Relaxed structures from a DFT study of H on O's site in a stack of monoclinic HfO2(001) between TaN(001) electrodes

They can include metastable forms and reference structures, such as a clean host or a free molecule. Learned potentials proposed many of the starting structures, and made any amorphous part.

A periodic cell (HHf60N65O119Ta65), relaxed in r2SCAN:
310
Lattice="11.465 0 0 0.1213 11.555 0 -0.4724 -0.1275 27.6599" pbc="T T T"
N 3.847 3.544 0.036
Ta 5.302 8.233 0.004
N 7.365 9.012 0.014
Ta 2.651 10.207 0.025
Ta 6.733 11.199 0.008
Ta 11.359 0.11 0.072
Ta 8.796 2.328 0.061
Ta 1.742 3.26 0.118
Ta 5.967 3.797 0.125
Ta 10.235 4.687 0.15
Ta 7.62 6.779 0.058
Ta 0.979 7.426 0.139
Ta 9.701 9.324 0.115
N 9.276 11.527 0.109
N 8.093 4.425 0.184
N 0.96 5.236 0.16
Ta 3.173 5.744 0.248
N 3.096 7.939 0.239
Ta 6.189 1.692 1.994
Ta 5.802 6.423 2.045
Ta 9.941 7.344 2.045
Ta 0.297 9.738 2.03
N 11.4 0.494 2.134
Ta 10.689 2.676 2.072
Ta 4.628 10.751 2.06
N 6.925 11.114 2.147
Ta 9.234 0.086 2.249
Ta 2.154 0.695 2.175
N 8.388 2.055 2.203
N 1.459 3.024 2.216
Ta 3.603 3.718 2.232
N 5.987 3.996 2.245
N 10.349 4.979 2.231
N 7.953 6.604 2.181
N 5.153 8.544 2.177
Ta 7.406 8.83 2.204
N 2.494 9.98 2.163
N 4.105 1.468 2.341
Ta 1.146 5.299 2.318
N 3.882 5.836 2.276
N 0.589 7.549 2.306
Ta 2.767 7.693 2.282
N 9.519 9.518 2.317
Ta 8.207 4.211 2.359
N 0.459 9.737 4.247
N 4.66 10.515 4.245
Ta 11.123 0.423 4.313
N 6.34 1.809 4.323
N 10.901 2.598 4.331
Ta 10.117 4.548 4.302
N 8.058 5.015 4.314
Ta 7.787 7.026 4.316
N 9.994 7.337 4.315
N 7.474 9.258 4.268
Ta 2.561 10.377 4.296
N 1.923 1.009 4.36
Ta 8.554 2.204 4.423
Ta 1.712 3.288 4.36
N 3.924 3.539 4.382
Ta 6.196 3.939 4.367
N 0.646 5.167 4.365
Ta 3.367 5.797 4.405
N 5.604 6.246 4.365
N 3.015 8.053 4.404
Ta 5.363 8.412 4.37
Ta 9.755 9.612 4.425
Ta 6.698 11.221 4.427
N 8.808 0.061 4.451
Ta 4.206 1.21 4.547
Ta 0.778 7.335 4.47
Ta 8.165 4.315 6.303
N 10.338 4.741 6.416
N 8.02 6.701 6.446
Ta 7.268 8.819 6.36
Ta 0.203 10.056 6.445
N 2.486 10.128 6.44
N -0.037 0.679 6.49
Ta 2.227 0.829 6.549
N 1.424 3.042 6.527
Ta 3.582 3.869 6.536
N 5.971 4.056 6.542
Ta 1.051 5.206 6.464
Ta 10.153 6.927 6.503
Ta 2.697 7.826 6.513
N 0.575 8.004 6.502
N 5.016 8.507 6.497
N 9.511 9.352 6.529
Ta 4.678 10.668 6.492
N 7.047 11.025 6.523
Ta 6.26 1.592 6.633
N 4.14 1.867 6.643
N 8.349 2.208 6.644
Ta 10.556 2.582 6.564
N 3.795 6.02 6.558
Ta 5.817 6.361 6.64
Ta 9.064 0.059 6.674
N 8.159 4.464 8.509
Ta 10.22 4.983 8.546
Ta 0.599 7.245 8.518
Ta 2.098 10.385 8.548
Ta 11.128 0.529 8.597
Ta 4.296 0.914 8.637
Ta 1.944 3.153 8.623
Ta 3.018 5.873 8.555
Ta 7.725 6.629 8.634
N 9.901 7.18 8.635
Ta 5.441 8.385 8.573
N 7.413 8.875 8.57
Ta 9.59 9.484 8.618
N 0.127 9.804 8.625
N 4.781 10.397 8.584
Ta 6.959 11.125 8.642
N 1.974 1 8.703
N 3.884 3.899 8.676
Ta 6.035 4.241 8.658
N 2.651 8.147 8.734
Ta 8.45 1.978 8.753
N 10.495 2.741 8.787
N 0.947 5.08 8.78
N 6.275 1.803 8.917
N 5.468 6.25 8.934
N 9.006 -0.013 9.025
H 2.357 3.156 10.607
O 10.067 5.067 10.584
O 5.167 8.261 10.618
O 1.733 10.208 10.634
O 4.183 0.025 10.725
O 0.07 1.327 10.685
O 3.158 6.202 10.703
O 0.425 7.412 10.655
O 9.492 8.931 10.651
O 6.873 10.71 10.668
O 6.346 4.226 10.754
Hf 2.261 8.191 10.803
O 7.718 6.716 10.861
Hf 10.486 3.114 10.99
Hf 5.78 6.237 11.128
Hf 3.406 1.64 11.441
Hf 9.945 6.969 11.455
Hf 7.168 2.571 11.677
Hf 5.121 9.997 11.654
Hf 8.443 10.139 11.796
Hf 0.555 11.353 11.888
Hf 2.5 4.769 11.965
O 5.185 2.16 12.137
O 0.555 4.3 12.187
O 9.988 11.294 12.17
O 3.358 9.028 12.302
O 9.167 2.795 12.608
O 2.213 0.499 12.715
O 4.478 5.039 12.713
O 6.78 9.658 12.948
O 7.541 0.652 12.993
O 2.941 2.989 13.093
O 9.726 5.505 13.112
O 5.685 7.208 13.061
O 9.055 8.386 13.155
O 0.839 9.723 13.16
O 6.885 3.631 13.451
O 2.197 6.028 13.487
O 4.642 10.829 13.514
O -0.043 1.184 13.57
Hf 9.411 0.928 13.942
Hf 0.13 5.546 13.924
Hf 4.888 3.271 13.97
Hf 2.73 10.1 13.993
Hf 7.241 7.902 14.115
Hf 8.62 4.267 14.324
Hf 4.1 6.527 14.321
Hf 10.91 8.757 14.288
Hf 1.64 1.911 14.423
Hf 6.4 11.259 14.447
O 9.875 10.597 14.681
O 0.772 3.721 14.816
O 7.714 6.064 14.786
O 3.258 8.352 14.818
O 5.419 1.522 14.856
O 9.49 2.549 15.32
O 4.972 4.873 15.335
O 0.36 7.154 15.318
O 2.592 0.234 15.365
O 7.246 9.502 15.428
O 10.269 5.079 15.645
O 7.954 0.501 15.661
O 3.401 2.811 15.679
O 5.736 7.422 15.69
O 1.218 9.691 15.655
O 2.99 6.193 16.145
O 9.777 8.461 16.099
O 7.522 3.91 16.18
O 5.298 10.871 16.223
O 0.658 1.605 16.258
Hf 4.279 1.136 16.637
Hf 11.194 3.408 16.602
Hf 6.616 5.706 16.613
Hf 2.07 8.009 16.564
Hf 8.977 10.338 16.575
Hf 8.007 2.132 17.027
Hf 3.446 4.439 17.034
Hf 10.336 6.712 16.987
Hf 5.797 9.06 17.046
Hf 1.27 11.321 17.001
O 10.711 11.084 17.321
O 8.338 6.385 17.418
O 3.794 8.707 17.428
O 6.02 1.761 17.496
O 1.461 4.081 17.455
O 0.765 7.001 17.928
O 3.013 0.083 17.99
O 9.905 2.375 17.998
O 5.346 4.7 18.006
O 7.688 9.324 17.964
O 1.517 9.458 18.219
O 8.318 0.242 18.25
O 3.763 2.559 18.349
O 10.643 4.828 18.267
O 6.091 7.156 18.326
O 3.084 5.485 18.843
O 9.978 7.677 18.832
O 0.766 0.788 18.915
O 7.652 3.165 18.88
O 5.424 10.118 18.858
Hf 10.224 0.497 19.208
Hf 7.982 7.415 19.241
Hf 3.412 9.767 19.192
Hf 5.651 2.838 19.311
Hf 1.068 5.159 19.25
Hf 0.256 8.425 19.577
Hf 7.158 10.82 19.604
Hf 2.469 1.584 19.708
Hf 9.409 3.818 19.666
Hf 4.813 6.118 19.694
O 10.591 10.124 19.817
O 8.47 5.613 20.091
O 3.969 7.965 20.067
O 6.211 1.108 20.206
O 1.575 3.416 20.177
O 1.196 6.797 20.511
O 7.997 9.113 20.498
O 3.519 11.44 20.585
O 10.293 2.136 20.653
O 5.712 4.455 20.665
O 1.954 9.361 20.744
O 8.721 0.1 20.855
O 10.991 4.73 20.893
O 6.528 6.986 21.007
O 4.2 2.443 21.064
O 1.508 1.314 21.538
O 3.64 5.756 21.498
O 10.694 8.103 21.499
O 6.115 10.54 21.478
O 8.272 3.43 21.612
Hf 9.717 9.85 21.74
Hf 2.75 7.612 21.768
Hf 0.435 3.059 21.926
Hf 7.393 5.237 21.898
Hf 5.122 0.805 22.028
O 0.041 10.849 22.125
Hf 2.13 10.977 22.116
Hf 6.453 8.731 22.158
Hf 8.72 1.567 22.265
Hf 10.824 6.269 22.44
Hf 4.214 4.116 22.497
O 4.518 8.167 22.744
O 8.889 5.996 22.965
O 8.315 8.898 22.982
O 6.838 1.351 23.089
O 2.257 3.406 23.064
O 1.493 6.688 23.194
O 2.278 9.111 23.246
O 3.999 11.167 23.183
O 5.922 5.027 23.293
O 10.447 2.007 23.353
O -0.005 4.497 23.375
O 9.175 11.287 23.431
O 4.542 2.21 23.735
O 1.581 0.435 24.039
Hf -0.387 -0.063 24.072
O 6.153 9.454 24.082
O 10.805 7.082 24.315
O 3.589 5.064 24.368
Hf 4.099 9.375 24.402
O -0.308 9.624 24.475
Hf 1.592 5.017 24.559
Hf 7.961 10.105 24.649
Hf 2.729 1.874 24.72
Hf 1.054 8.264 24.716
Hf 6.125 1.832 25.233
Hf 5.313 5.78 25.337
Hf 10.193 2.732 25.534
O 1.249 3.129 25.542
Hf 9.221 6.695 25.471
O 8.22 2.235 25.567
O 7.223 6.408 25.573
O 4.578 7.764 25.557
O 6.771 11.39 25.633
O 5.721 3.78 25.733
O 9.855 4.737 25.688
O 8.916 8.812 25.723
O 2.416 9.529 25.673
O 10.664 0.669 25.812
O 1.477 6.552 25.896
N 0.006 9.394 27.408
N 6.093 1.643 27.477
N 5.019 5.855 27.518
N 4.307 10.405 27.5
N 1.566 0.73 27.64
Ta 3.804 1.173 27.611
N 10.557 2.508 27.591
N 9.476 6.851 27.562

A periodic cell (HHf60N65O119Ta65), relaxed in r2SCAN:
310
Lattice="11.465 0 0 0.1213 11.555 0 -0.4724 -0.1275 27.6599" pbc="T T T"
Ta 8.775 2.327 0.046
Ta 7.597 6.772 0.042
Ta 11.27 0.088 0.068
Ta 1.688 3.301 0.089
N 3.791 3.517 0.082
Ta 5.925 3.762 0.133
Ta 10.195 4.689 0.129
N 0.918 5.262 0.132
Ta 0.986 7.454 0.124
Ta 9.624 9.283 0.109
N 9.217 11.522 0.08
N 8.051 4.409 0.185
Ta 3.163 5.742 0.245
N 3.077 7.939 0.184
Ta 6.161 1.682 1.991
Ta 10.66 2.678 2.045
Ta 5.761 6.413 2.026
Ta 9.874 7.323 2.046
Ta 0.212 9.724 2.036
Ta 4.605 10.724 1.993
N 11.368 0.497 2.096
N 2.433 10.002 2.134
N 6.901 11.101 2.126
Ta 9.188 0.062 2.226
Ta 2.146 0.693 2.176
N 8.363 2.035 2.19
N 1.424 3.01 2.168
N 10.297 4.966 2.204
N 7.902 6.571 2.174
N 0.545 7.532 2.236
Ta 2.761 7.733 2.242
N 5.078 8.532 2.166
Ta 7.345 8.82 2.181
N 4.079 1.456 2.344
Ta 3.566 3.737 2.284
N 5.934 3.995 2.264
Ta 1.117 5.281 2.284
N 3.84 5.845 2.267
N 9.434 9.491 2.3
Ta 8.151 4.192 2.357
Ta 11.095 0.387 4.23
N 7.443 9.24 4.25
N 4.658 10.549 4.179
N 6.302 1.779 4.324
N 10.82 2.564 4.337
Ta 10.059 4.535 4.267
N 8.009 4.998 4.32
N 0.582 5.155 4.305
Ta 7.702 7.009 4.295
Ta 0.822 7.318 4.338
N 9.932 7.301 4.286
N 0.442 9.686 4.251
Ta 2.567 10.366 4.29
N 1.887 1.017 4.361
Ta 8.493 2.204 4.406
Ta 1.622 3.267 4.351
N 3.879 3.55 4.422
Ta 6.151 3.916 4.396
Ta 3.315 5.796 4.378
N 5.562 6.229 4.368
N 2.969 8.049 4.408
Ta 5.304 8.399 4.353
Ta 9.714 9.588 4.379
N 8.83 0.059 4.462
Ta 4.168 1.215 4.55
Ta 6.682 11.177 4.482
Ta 8.167 4.277 6.304
Ta 7.222 8.805 6.345
N -0.025 0.547 6.437
N 10.314 4.731 6.397
Ta 0.949 5.33 6.385
N 7.903 6.637 6.444
N 0.536 7.709 6.4
Ta 0.147 9.976 6.407
N 2.465 10.081 6.419
Ta 2.281 0.735 6.515
Ta 3.339 3.844 6.526
N 3.734 5.928 6.548
Ta 9.954 6.968 6.492
N 4.966 8.411 6.494
N 9.469 9.296 6.497
Ta 4.732 10.591 6.464
Ta 6.205 1.59 6.635
N 8.416 2.163 6.608
Ta 10.793 2.575 6.626
N 1.359 3.104 6.553
N 5.994 3.993 6.574
Ta 2.692 7.853 6.585
N 7.079 11.035 6.551
Ta 9.086 0.036 6.679
N 4.068 1.894 6.676
Ta 5.762 6.298 6.661
N 8.157 4.454 8.505
Ta 10.287 5.106 8.512
Ta 2.826 5.885 8.547
Ta 0.546 7.586 8.548
Ta 2.07 10.141 8.544
Ta 11.068 0.544 8.568
N 1.983 0.714 8.614
N 0.829 5.441 8.597
N 9.837 7.23 8.63
Ta 5.406 8.292 8.59
N 7.387 8.845 8.55
Ta 9.512 9.431 8.607
N 0.077 9.803 8.62
N 4.875 10.332 8.551
Ta 6.99 11.098 8.642
Ta 4.343 0.808 8.653
Ta 8.464 1.981 8.742
N 3.624 3.87 8.663
Ta 6.111 4.196 8.672
Ta 7.673 6.617 8.672
N 10.517 2.777 8.762
N 2.772 8.109 8.836
N 6.291 1.784 8.905
N 9.005 -0.019 9.038
N 5.454 6.147 8.966
Ta 2.192 2.666 9.277
H 1.269 3.776 10.363
O 0.301 1.405 10.61
O 10.163 5.114 10.575
O 0.36 7.524 10.636
O 5.175 8.192 10.642
O 1.726 10.173 10.619
O 3.005 6.133 10.706
O 9.445 8.944 10.655
O 6.915 10.658 10.668
O 4.367 11.498 10.695
O 6.379 4.18 10.75
O 7.726 6.668 10.861
Hf 2.263 8.126 10.89
Hf 10.623 3.181 10.969
Hf 5.785 6.173 11.158
Hf 9.952 6.999 11.495
Hf 3.565 1.535 11.599
Hf 7.281 2.589 11.714
Hf 5.166 9.937 11.666
Hf 8.483 10.186 11.832
Hf 2.484 4.577 11.879
Hf 0.616 11.383 11.861
O 10.059 11.363 12.108
O 5.342 2.14 12.204
O 0.539 4.245 12.346
O 3.377 9.031 12.324
O 9.252 2.829 12.606
O 4.501 5.013 12.656
O 2.247 0.449 12.771
O 7.62 0.654 12.985
O 6.817 9.668 12.966
O 9.773 5.553 13.13
O 5.702 7.197 13.075
O 3.031 2.935 13.175
O 9.089 8.405 13.166
O 0.865 9.763 13.16
O 6.961 3.691 13.455
O 2.241 5.961 13.471
O 4.68 10.854 13.5
O 0.011 1.227 13.555
Hf 9.483 0.967 13.937
Hf 4.968 3.298 13.986
Hf 0.206 5.558 13.951
Hf 2.754 10.125 14.008
Hf 7.253 7.91 14.132
Hf 8.689 4.304 14.337
Hf 4.071 6.508 14.283
Hf 10.95 8.78 14.291
Hf 1.678 1.927 14.463
Hf 6.436 11.282 14.452
O 9.907 10.622 14.655
O 7.767 6.091 14.806
O 3.277 8.348 14.815
O 5.475 1.544 14.883
O 0.849 3.744 14.892
O 9.538 2.572 15.327
O 5.004 4.905 15.322
O 0.401 7.189 15.334
O 2.634 0.252 15.397
O 7.282 9.531 15.43
O 7.994 0.526 15.66
O 3.455 2.821 15.728
O 10.319 5.097 15.663
O 5.787 7.448 15.705
O 1.256 9.713 15.656
O 3.007 6.195 16.145
O 9.808 8.485 16.099
O 7.551 3.925 16.18
O 5.327 10.882 16.216
O 0.675 1.607 16.278
Hf -0.235 3.424 16.628
Hf 6.643 5.726 16.614
Hf 2.102 8.017 16.564
Hf 9.003 10.359 16.569
Hf 4.315 1.149 16.658
Hf 8.037 2.151 17.028
Hf 3.471 4.453 17.044
Hf 10.364 6.736 16.991
Hf 5.83 9.076 17.047
Hf 1.302 11.33 17.017
O 10.738 11.093 17.323
O 8.368 6.391 17.432
O 3.825 8.722 17.43
O 6.058 1.767 17.515
O 1.496 4.073 17.498
O 0.79 7.011 17.933
O 3.041 0.096 18.01
O 9.927 2.386 18.01
O 5.37 4.714 18.005
O 7.718 9.342 17.964
O 1.544 9.468 18.22
O 8.343 0.254 18.25
O 10.67 4.841 18.281
O 6.119 7.168 18.337
O 3.798 2.566 18.373
O 10.002 7.695 18.833
O 0.789 0.797 18.926
O 7.677 3.191 18.883
O 3.108 5.504 18.852
O 5.449 10.137 18.861
Hf 10.246 0.506 19.209
Hf 8.009 7.423 19.247
Hf 3.44 9.779 19.194
Hf 5.679 2.848 19.319
Hf 1.093 5.169 19.264
Hf 0.281 8.437 19.575
Hf 7.183 10.833 19.604
Hf 2.492 1.596 19.719
Hf 9.43 3.833 19.673
Hf 4.838 6.131 19.696
O 10.612 10.134 19.821
O 8.504 5.633 20.119
O 3.993 7.977 20.073
O 6.238 1.122 20.218
O 1.599 3.427 20.198
O 1.22 6.815 20.507
O 8.012 9.123 20.497
O 3.543 11.451 20.599
O 10.308 2.148 20.657
O 5.73 4.466 20.669
O 1.973 9.374 20.742
O 8.741 0.108 20.852
O 11.013 4.742 20.902
O 6.544 6.989 21.016
O 4.216 2.451 21.071
O 1.52 1.317 21.546
O 3.654 5.763 21.499
O 10.702 8.102 21.5
O 6.132 10.549 21.481
O 8.288 3.441 21.618
Hf 9.729 9.854 21.737
Hf 2.762 7.617 21.764
Hf 0.442 3.062 21.928
Hf 7.399 5.24 21.908
Hf 5.128 0.806 22.027
O 0.053 10.846 22.134
Hf 2.141 10.98 22.118
Hf 6.462 8.736 22.155
Hf 8.724 1.571 22.262
Hf 10.817 6.273 22.444
Hf 4.217 4.119 22.492
O 4.528 8.174 22.741
O 8.882 6.005 23.002
O 8.324 8.902 22.978
O 6.843 1.362 23.087
O 2.255 3.409 23.066
O 1.486 6.684 23.18
O 2.286 9.109 23.238
O 4.007 11.17 23.192
O 5.925 5.013 23.298
O 10.449 2.004 23.353
O -0.021 4.493 23.384
O 9.182 11.289 23.422
O 4.538 2.209 23.731
O 1.583 0.433 24.046
Hf -0.383 -0.067 24.078
O 6.163 9.441 24.084
O 10.803 7.086 24.316
O 3.58 5.063 24.359
Hf 4.108 9.376 24.402
Hf 1.584 5.019 24.547
O -0.308 9.623 24.489
Hf 7.964 10.112 24.64
Hf 2.724 1.878 24.71
Hf 1.058 8.262 24.701
Hf 6.117 1.837 25.219
Hf 5.295 5.769 25.335
Hf 9.193 6.7 25.436
Hf 10.176 2.739 25.506
O 1.233 3.131 25.534
O 4.559 7.749 25.544
O 8.204 2.244 25.554
O 7.199 6.405 25.564
O 6.759 11.4 25.602
O 5.687 3.771 25.742
O 9.815 4.739 25.677
O 8.905 8.803 25.705
O 2.413 9.534 25.651
O 10.625 0.671 25.806
O 1.464 6.552 25.879
N 0 9.428 27.45
N 4.344 10.413 27.394
N 6.064 1.621 27.468
N 4.993 5.845 27.514
N 9.439 6.847 27.547
N 1.53 0.669 27.647
Ta 3.776 1.153 27.6
N 10.53 2.523 27.562
Ta 4.793 8.104 27.646
N 6.869 8.873 27.634
Ta 6.273 11.052 27.642
Ta 2.258 10.112 27.653

A periodic cell (HHf60N65O119Ta65), relaxed in r2SCAN:
310
Lattice="11.465 0 0 0.1213 11.555 0 -0.4724 -0.1275 27.6599" pbc="T T T"
Ta 8.764 2.308 0.047
Ta 2.678 10.21 0.007
Ta 11.286 0.082 0.066
Ta 1.673 3.278 0.082
N 3.78 3.512 0.086
Ta 5.928 3.763 0.13
Ta 10.184 4.671 0.13
N 0.909 5.247 0.122
Ta 7.578 6.765 0.052
Ta 0.973 7.436 0.129
Ta 9.63 9.291 0.115
N 9.217 11.505 0.083
N 8.041 4.396 0.179
N 3.06 7.921 0.205
Ta 3.141 5.719 0.262
Ta 6.144 1.655 1.988
Ta 10.649 2.654 2.047
Ta 5.749 6.391 2.036
Ta 0.222 9.713 2.017
Ta 4.577 10.711 2.01
N 11.354 0.467 2.114
N 1.411 2.989 2.147
Ta 9.856 7.305 2.054
N 6.881 11.075 2.126
Ta 9.18 0.056 2.232
Ta 2.118 0.671 2.159
N 8.339 2.019 2.184
N 10.292 4.947 2.205
N 7.888 6.54 2.184
N 0.528 7.512 2.246
N 5.082 8.508 2.168
Ta 7.358 8.794 2.178
N 2.423 9.974 2.163
N 4.06 1.434 2.336
Ta 3.543 3.705 2.291
N 5.925 3.962 2.254
Ta 1.098 5.27 2.282
N 3.831 5.816 2.27
Ta 2.74 7.707 2.264
N 9.449 9.482 2.31
Ta 8.144 4.172 2.353
N 7.423 9.209 4.248
N 4.624 10.507 4.193
Ta 11.091 0.36 4.27
N 1.875 0.99 4.342
N 6.29 1.751 4.304
N 10.844 2.553 4.291
Ta 1.618 3.256 4.322
Ta 10.053 4.517 4.267
N 7.998 4.963 4.327
N 0.572 5.142 4.321
Ta 7.704 6.976 4.31
Ta 0.78 7.294 4.346
N 9.93 7.263 4.332
N 0.416 9.67 4.255
Ta 2.532 10.341 4.326
Ta 8.516 2.168 4.407
N 3.867 3.523 4.42
Ta 6.143 3.879 4.383
Ta 3.305 5.77 4.384
N 5.55 6.197 4.363
N 2.952 8.019 4.421
Ta 5.295 8.37 4.357
Ta 9.703 9.56 4.392
Ta 6.66 11.16 4.445
N 8.794 0.016 4.45
Ta 4.145 1.185 4.546
Ta 8.153 4.218 6.3
Ta 7.204 8.762 6.347
N -0.053 0.557 6.435
N 10.3 4.741 6.394
Ta 0.961 5.282 6.403
N 0.549 7.704 6.441
Ta 0.128 9.94 6.44
N 2.43 10.048 6.446
Ta 2.223 0.729 6.526
N 1.346 3.084 6.492
Ta 3.348 3.819 6.519
N 7.909 6.598 6.451
N 4.949 8.399 6.484
N 9.444 9.247 6.517
Ta 4.69 10.577 6.46
N 7.026 10.984 6.514
Ta 6.17 1.555 6.612
N 8.352 2.104 6.597
Ta 10.669 2.554 6.556
N 5.967 3.97 6.554
N 3.723 5.907 6.56
Ta 5.741 6.275 6.635
Ta 9.967 6.967 6.569
Ta 2.674 7.781 6.562
Ta 9.037 0 6.663
N 4.037 1.857 6.658
N 8.135 4.386 8.48
Ta 10.296 4.995 8.509
Ta 2.016 10.164 8.54
Ta 10.991 0.419 8.555
N 1.912 0.707 8.626
N 3.697 3.862 8.615
Ta 6.035 4.173 8.649
Ta 2.824 5.832 8.559
Ta 7.628 6.538 8.62
Ta 0.474 7.496 8.595
Ta 5.369 8.284 8.57
N 7.345 8.802 8.55
Ta 9.46 9.433 8.618
N 4.786 10.305 8.553
Ta 6.902 11.06 8.611
Ta 4.285 0.799 8.659
Ta 8.421 1.95 8.721
N 10.551 2.699 8.71
N 0.832 5.334 8.66
N 0.025 9.72 8.676
N 9.776 7.101 8.816
N 2.695 8.084 8.8
N 6.244 1.741 8.86
N 5.425 6.152 8.937
N 9.024 11.493 9.035
Ta 2.269 2.668 9.382
O 11.058 0.984 10.576
O 10.052 4.929 10.553
O 5.168 8.194 10.622
O 9.352 8.93 10.644
O 1.755 10.148 10.619
O 6.864 10.708 10.644
O 6.359 4.198 10.732
O 3.125 6.155 10.701
O 4.352 11.477 10.721
H 1.761 1.691 10.928
Hf 10.8 3.046 10.908
O 7.68 6.624 10.87
O 0.341 7.437 10.852
Hf 2.261 8.108 10.89
Hf 5.684 6.167 11.149
Hf 9.757 6.853 11.138
Hf 3.59 1.546 11.613
Hf 7.315 2.669 11.703
Hf 5.184 9.932 11.666
Hf 2.516 4.518 11.755
Hf 8.497 10.283 11.76
Hf 0.711 11.408 11.864
O 5.423 2.157 12.228
O 0.588 4.286 12.257
O 3.392 9.01 12.325
O 10.179 11.103 12.424
O 9.295 2.9 12.632
O 4.518 5.046 12.652
O 2.318 0.399 12.884
O 6.917 9.691 12.924
O 7.722 0.68 12.988
O 9.985 5.77 13.076
O 5.728 7.242 13.066
O 0.917 9.711 13.143
O 3.058 2.971 13.175
O 9.228 8.472 13.257
O 0.072 1.398 13.406
O 2.238 6.092 13.381
O 7.011 3.79 13.451
O 4.753 10.795 13.535
Hf 9.563 1.054 13.918
Hf 5.018 3.331 13.964
Hf 0.367 5.477 13.952
Hf 2.796 10.129 14.015
Hf 7.304 7.965 14.117
Hf 4.082 6.541 14.24
Hf 8.781 4.385 14.274
Hf 10.878 9.074 14.361
Hf 6.493 11.325 14.447
Hf 1.751 1.919 14.452
O 7.858 6.154 14.764
O 3.335 8.37 14.836
O 5.505 1.573 14.875
O 0.9 3.771 14.869
O 10.147 10.854 14.935
O 0.313 7.305 15.108
O 9.594 2.641 15.317
O 5.025 4.957 15.303
O 2.684 0.277 15.435
O 7.36 9.592 15.422
O 10.386 5.125 15.642
O 8.015 0.592 15.674
O 3.484 2.847 15.718
O 5.861 7.499 15.69
O 1.292 9.769 15.666
O 7.616 3.988 16.126
O 2.959 6.197 16.073
O 0.672 1.622 16.227
O 9.867 8.626 16.182
O 5.389 10.925 16.228
Hf 2.135 8.059 16.538
Hf -0.227 3.447 16.635
Hf 6.676 5.764 16.585
Hf 4.347 1.179 16.66
Hf 9.013 10.479 16.672
Hf 10.364 6.803 16.924
Hf 8.061 2.226 17.017
Hf 3.497 4.489 17.018
Hf 5.862 9.115 17.047
Hf 1.324 11.381 17.046
O 8.391 6.445 17.406
O 3.847 8.741 17.424
O 10.779 11.13 17.438
O 6.091 1.827 17.5
O 1.521 4.082 17.48
O 0.785 7.045 17.823
O 3.066 0.137 18.025
O 9.951 2.421 18.009
O 5.397 4.76 17.968
O 7.73 9.391 17.989
O 1.572 9.495 18.217
O 8.363 0.311 18.287
O 10.689 4.871 18.263
O 6.148 7.205 18.329
O 3.83 2.607 18.368
O 3.127 5.557 18.803
O 10.025 7.704 18.82
O 0.82 0.861 18.942
O 7.698 3.256 18.862
O 5.464 10.168 18.864
Hf 1.111 5.201 19.233
Hf 8.034 7.455 19.25
Hf 3.458 9.81 19.201
Hf 10.279 0.539 19.264
Hf 5.707 2.885 19.312
Hf 0.286 8.472 19.548
Hf 7.194 10.862 19.633
Hf 2.53 1.645 19.732
Hf 9.453 3.879 19.672
Hf 4.851 6.172 19.678
O 10.614 10.15 19.849
O 8.522 5.671 20.125
O 4.015 8.015 20.073
O 6.25 1.159 20.22
O 1.621 3.477 20.191
O 1.271 6.871 20.419
O 8.032 9.145 20.511
O 3.442 -0.07 20.607
O 5.738 4.507 20.638
O 10.324 2.2 20.666
O 1.985 9.415 20.738
O 8.756 0.133 20.876
O 11.036 4.795 20.889
O 6.547 7.016 21.012
O 4.227 2.488 21.072
O 3.653 5.789 21.476
O 10.727 8.109 21.497
O 6.145 10.577 21.491
O 1.552 1.365 21.553
O 8.283 3.465 21.608
Hf 2.757 7.644 21.753
Hf 9.754 9.862 21.77
Hf 0.453 3.102 21.92
Hf 7.377 5.257 21.901
Hf 5.123 0.833 22.034
O 0.059 10.924 22.103
Hf 2.149 11.013 22.118
Hf 6.461 8.756 22.163
Hf 8.714 1.597 22.279
Hf 4.194 4.151 22.493
Hf 10.767 6.288 22.461
O 4.521 8.193 22.74
O 8.846 6.022 23.014
O 8.324 8.915 22.987
O 6.833 1.39 23.093
O 2.244 3.457 23.059
O 1.462 6.709 23.154
O 2.278 9.131 23.232
O 4.015 11.178 23.193
O 5.907 5.026 23.289
O 10.449 2.019 23.358
O -0.044 4.514 23.374
O 9.169 11.315 23.433
O 4.516 2.221 23.732
Hf -0.383 -0.035 24.064
O 1.587 0.447 24.051
O 6.161 9.441 24.092
O 10.783 7.081 24.331
O 3.562 5.097 24.358
Hf 4.097 9.385 24.406
O 11.11 9.621 24.356
Hf 1.56 5.045 24.54
Hf 2.717 1.895 24.733
Hf 1.029 8.286 24.679
Hf 7.966 10.119 24.651
Hf 6.099 1.834 25.228
Hf 5.278 5.777 25.348
Hf 10.156 2.733 25.518
O 1.218 3.152 25.525
Hf 9.175 6.694 25.46
O 8.186 2.232 25.551
O 7.183 6.406 25.571
O 4.544 7.762 25.551
O 2.378 9.535 25.649
O 6.739 11.393 25.606
O 5.667 3.773 25.735
O 9.798 4.733 25.674
O 8.905 8.807 25.716
O 10.612 0.651 25.803
O 1.432 6.578 25.865
N -0.017 9.391 27.41
N 4.305 10.394 27.421
N 6.053 1.617 27.471
N 4.975 5.835 27.517
N 1.517 0.682 27.634
Ta 3.761 1.154 27.601
N 10.52 2.496 27.565
N 9.42 6.836 27.564
N 6.856 8.867 27.646
Ta 6.24 11.044 27.644
Ta 4.782 8.092 27.654
